Relaxed structures: P-3m1 TiTe2(0001) on R-3 ZnPdF6(0001)

7 cells of TiTe2(0001) on 4 of ZnPdF6(0001), with [41-50] along [1-210]; the film is strained by −2.8% and −2.8% in the plane and +3.3% along its normal. The learned potential PET-MAD placed the film on the substrate, for up to three pairs of terminations. DFT then relaxed up to 6 Å on each side of the interface, with the rest of the substrate held and the rest of the film rigid, and the same atoms of each slab alone.

The interface (96 F, 16 Pd, 28 Te, 14 Ti and 16 Zn atoms), relaxed in r2SCAN+rVV10:
170
Lattice="-9.7287 0 0 4.8644 -8.4253 0 0 0 43.2" pbc="T T F"
F -0.65 -6.898 7.143
F -3.511 -5.685 7.086
F -3.082 -2.685 7.143
F -5.943 -1.473 7.086
F 3.942 -7.001 7.224
F -5.75 -4.311 7.177
F -0.655 -4.276 7.201
F 1.51 -2.788 7.224
F -8.183 -0.099 7.177
F -3.087 -0.063 7.201
F 1.652 -5.588 7.277
F -0.78 -1.376 7.277
Zn -2.376 -6.986 7.992
Zn -4.808 -2.773 7.992
Pd -5.026 -5.69 8.268
Pd 0.124 -5.559 8.292
Pd -7.458 -1.477 8.268
Pd -2.308 -1.346 8.292
F -1.628 -5.615 9.338
F -4.124 -4.224 9.331
F -4.06 -1.403 9.338
F -6.556 -0.012 9.331
F -4.072 -7.016 9.35
F -6.505 -2.804 9.35
F 0.776 -6.996 9.482
F 3.252 -5.644 9.513
F 0.823 -4.231 9.49
F -1.656 -2.784 9.482
F 0.82 -1.431 9.513
F -1.609 -0.018 9.49
Zn 0.018 -8.401 10.626
Zn -2.415 -4.188 10.626
Zn 2.417 -4.228 10.659
Zn -0.016 -0.015 10.659
F -3.228 -8.367 11.764
F 1.636 -8.367 11.764
F -0.869 -7.038 11.764
F 3.995 -7.038 11.764
F -3.199 -5.659 11.764
F 1.665 -5.659 11.764
F -5.66 -4.154 11.764
F -0.796 -4.154 11.764
F -3.301 -2.825 11.764
F 1.563 -2.825 11.764
F -5.632 -1.446 11.764
F -0.767 -1.446 11.764
Pd -2.432 -7.021 12.883
Pd 2.432 -7.021 12.883
Pd -4.864 -2.808 12.883
Pd 0 -2.808 12.883
F -1.665 -8.383 14.001
F 3.2 -8.383 14.001
F -3.995 -7.005 14.001
F 0.869 -7.005 14.001
F -1.636 -5.676 14.001
F 3.228 -5.676 14.001
F -4.097 -4.17 14.001
F 0.767 -4.17 14.001
F -6.428 -2.792 14.001
F -1.563 -2.792 14.001
F -4.068 -1.463 14.001
F 0.796 -1.463 14.001
Zn -4.864 -5.617 15.157
Zn 0 -5.617 15.157
Zn -7.296 -1.404 15.157
Zn -2.432 -1.404 15.157
F -5.632 -7.063 16.314
F -0.767 -7.063 16.314
F -3.228 -5.558 16.314
F 1.636 -5.558 16.314
F -5.733 -4.229 16.314
F -0.869 -4.229 16.314
F -8.064 -2.851 16.314
F -3.2 -2.851 16.314
F -5.66 -1.345 16.314
F -0.796 -1.345 16.314
F -8.166 -0.017 16.314
F -3.301 -0.017 16.314
Pd -2.432 -4.213 17.432
Pd 2.432 -4.213 17.432
Pd -4.864 0 17.432
Pd 0 0 17.432
F -1.563 -8.409 18.551
F 3.301 -8.409 18.551
F -4.069 -7.08 18.551
F 0.796 -7.08 18.551
F -1.665 -5.575 18.551
F 3.2 -5.575 18.551
F -3.995 -4.196 18.551
F 0.869 -4.196 18.551
F -6.501 -2.867 18.551
F -1.636 -2.867 18.551
F -4.097 -1.362 18.551
F 0.767 -1.362 18.551
Zn -2.456 -7.05 19.702
Zn 2.442 -6.99 19.682
Zn -4.859 -2.835 19.691
Zn 0.011 -2.784 19.682
F 1.583 -8.389 20.816
F 1.633 -5.543 20.814
F -5.65 -4.268 20.788
F -0.733 -1.371 20.835
F -0.757 -6.968 20.896
F 4.046 -7.016 20.859
F -0.832 -4.163 20.947
F 1.562 -2.815 20.937
F -8.057 -0.031 20.89
F -3.261 -5.63 20.988
F -3.186 -2.763 20.958
F -5.741 -1.463 20.951
Pd -4.998 -5.652 22.01
Pd 0.153 -5.553 22.04
Pd -7.421 -1.467 22.067
Pd -2.236 -1.332 22.063
Zn -4.839 -0.044 22.098
Zn -2.454 -4.196 22.252
F 3.173 -5.598 23.011
F 0.913 -7.027 23.105
F -4.225 -4.275 23.129
F -1.464 -0.006 23.135
F -4.246 -6.863 23.244
F -1.425 -5.613 23.192
F -6.68 -2.766 23.201
F -8.908 -1.397 23.179
F -3.842 -1.314 23.228
F -6.527 -0.129 23.151
F 0.865 -4.319 23.261
F -1.611 -2.844 23.351
Te -3.437 -7.972 25.861
Te 0.034 -6.778 25.927
Te -6.214 -5.567 25.885
Te -2.728 -4.372 25.912
Te 0.745 -3.157 25.853
Te -5.501 -1.961 25.884
Te -2.039 -0.759 25.906
Ti 4.208 -7.581 27.618
Ti -2.061 -6.394 27.645
Ti 1.433 -5.169 27.621
Ti -4.832 -3.971 27.629
Ti -1.33 -2.768 27.63
Ti -7.602 -1.564 27.606
Ti -4.12 -0.37 27.648
Te -1.354 -8.39 29.393
Te 2.128 -7.168 29.392
Te -4.138 -5.971 29.395
Te -0.653 -4.77 29.389
Te -6.913 -3.555 29.383
Te -3.425 -2.371 29.395
Te 0.05 -1.153 29.381
Te -3.418 -7.993 32.718
Te 0.057 -6.79 32.718
Te -6.197 -5.586 32.718
Te -2.723 -4.383 32.718
Te 0.752 -3.179 32.718
Te -5.502 -1.975 32.718
Te -2.028 -0.772 32.718
Ti 4.233 -7.6 34.471
Ti -2.021 -6.396 34.471
Ti 1.454 -5.192 34.471
Ti -4.8 -3.989 34.471
Ti -1.326 -2.785 34.471
Ti -7.58 -1.582 34.471
Ti -4.106 -0.378 34.471
Te -1.333 -8.398 36.232
Te 2.141 -7.195 36.232
Te -4.113 -5.991 36.232
Te -0.638 -4.787 36.232
Te -6.893 -3.584 36.232
Te -3.418 -2.38 36.232
Te 0.057 -1.177 36.232

The strained slab of P-3m1 TiTe2(0001) alone (28 Te and 14 Ti atoms), relaxed in r2SCAN+rVV10:
42
Lattice="-9.7287 0 0 4.8644 -8.4253 0 0 0 24" pbc="T T F"
Te -3.433 -7.975 6.851
Te 0.042 -6.772 6.851
Te -6.213 -5.568 6.851
Te -2.738 -4.364 6.851
Te 0.737 -3.161 6.851
Te -5.518 -1.957 6.851
Te -2.043 -0.753 6.851
Ti 4.215 -7.575 8.608
Ti -2.041 -6.372 8.608
Ti 1.435 -5.168 8.607
Ti -4.82 -3.963 8.607
Ti -1.345 -2.761 8.608
Ti -7.6 -1.557 8.607
Ti -4.124 -0.352 8.607
Te -1.343 -8.375 10.344
Te 2.132 -7.172 10.344
Te -4.123 -5.968 10.344
Te -0.648 -4.764 10.344
Te -6.902 -3.561 10.344
Te -3.428 -2.357 10.344
Te 0.047 -1.154 10.344
Te -3.425 -7.978 13.624
Te 0.05 -6.774 13.624
Te -6.204 -5.571 13.624
Te -2.73 -4.367 13.624
Te 0.745 -3.163 13.624
Te -5.509 -1.96 13.624
Te -2.035 -0.756 13.624
Ti 4.226 -7.584 15.377
Ti -2.028 -6.381 15.377
Ti 1.447 -5.177 15.377
Ti -4.807 -3.973 15.377
Ti -1.333 -2.77 15.377
Ti -7.587 -1.566 15.377
Ti -4.112 -0.363 15.377
Te -1.34 -8.383 17.138
Te 2.134 -7.179 17.138
Te -4.12 -5.975 17.138
Te -0.645 -4.772 17.138
Te -6.9 -3.568 17.138
Te -3.425 -2.365 17.138
Te 0.05 -1.161 17.138
